Relaxed crystal structures

AgSeO4 (C2/c), relaxed in r2SCAN:
{"group": "C2/c", "cell": {"a": 8.368, "b": 5.424, "c": 8.228, "beta": 95.35}, "sites": [["Ag", "4c", 0.25, 0.25, 0], ["Se", "4e", 0, 0.0831, 0.25], ["O", "8f", 0.0139, 0.2545, 0.0853], ["O", "8f", 0.1657, 0.0849, 0.7722]]}

Ag2MgMnO4 (P2/m), relaxed in r2SCAN:
{"group": "P2/m", "cell": {"a": 5.189, "b": 2.96, "c": 6.406, "beta": 106.47}, "sites": [["Ag", "1a", 0, 0, 0], ["Ag", "1e", 0.5, 0.5, 0], ["Mg", "1f", 0, 0.5, 0.5], ["Mn", "1g", 0.5, 0, 0.5], ["O", "2m", 0.1346, 0, 0.3381], ["O", "2n", 0.409, 0.5, 0.6608]]}

Ag3FeV2O8 (C2/c), relaxed in r2SCAN:
{"group": "C2/c", "cell": {"a": 9.811, "b": 5.058, "c": 14.498, "beta": 95.4}, "sites": [["Ag", "4e", 0, 0.0372, 0.25], ["Ag", "8f", 0.1589, 0.4454, 0.6481], ["Fe", "4a", 0, 0, 0], ["V", "8f", 0.1667, 0.4643, 0.8972], ["O", "8f", 0.0548, 0.1917, 0.8851], ["O", "8f", 0.1087, 0.3211, 0.4744], ["O", "8f", 0.166, 0.1401, 0.0726], ["O", "8f", 0.1647, 0.3713, 0.2952]]}

KGd2AgS4 (Cmcm), relaxed in r2SCAN:
{"group": "Cmcm", "cell": {"a": 4.075, "b": 13.537, "c": 14.222}, "sites": [["K", "4c", 0, 0.1156, 0.25], ["Ag", "4c", 0, 0.8368, 0.25], ["Gd", "8f", 0, 0.3679, 0.065], ["S", "4a", 0, 0, 0], ["S", "4c", 0, 0.4434, 0.25], ["S", "8f", 0, 0.2649, 0.6034]]}

Ag2MgMnO4 (P2/c), relaxed in r2SCAN:
{"group": "P2/c", "cell": {"a": 6.381, "b": 5.988, "c": 5.114, "beta": 104.8}, "sites": [["Ag", "2e", 0, 0.8755, 0.25], ["Ag", "2e", 0, 0.3635, 0.25], ["Mn", "2f", 0.5, 0.126, 0.25], ["Mg", "2f", 0.5, 0.623, 0.25], ["O", "4g", 0.3407, 0.8887, 0.3774], ["O", "4g", 0.3353, 0.355, 0.3485]]}

Ag3FeV2O8 (C2/c), relaxed in HSE06:
{"group": "C2/c", "cell": {"a": 9.823, "b": 5.086, "c": 14.757, "beta": 96.42}, "sites": [["Ag", "4e", 0, 0.0288, 0.25], ["Ag", "8f", 0.1639, 0.4533, 0.6484], ["Fe", "4a", 0, 0, 0], ["V", "8f", 0.1634, 0.4671, 0.8976], ["O", "8f", 0.0517, 0.1978, 0.8872], ["O", "8f", 0.1069, 0.3174, 0.4709], ["O", "8f", 0.17, 0.1341, 0.0716], ["O", "8f", 0.1606, 0.3778, 0.2972]]}
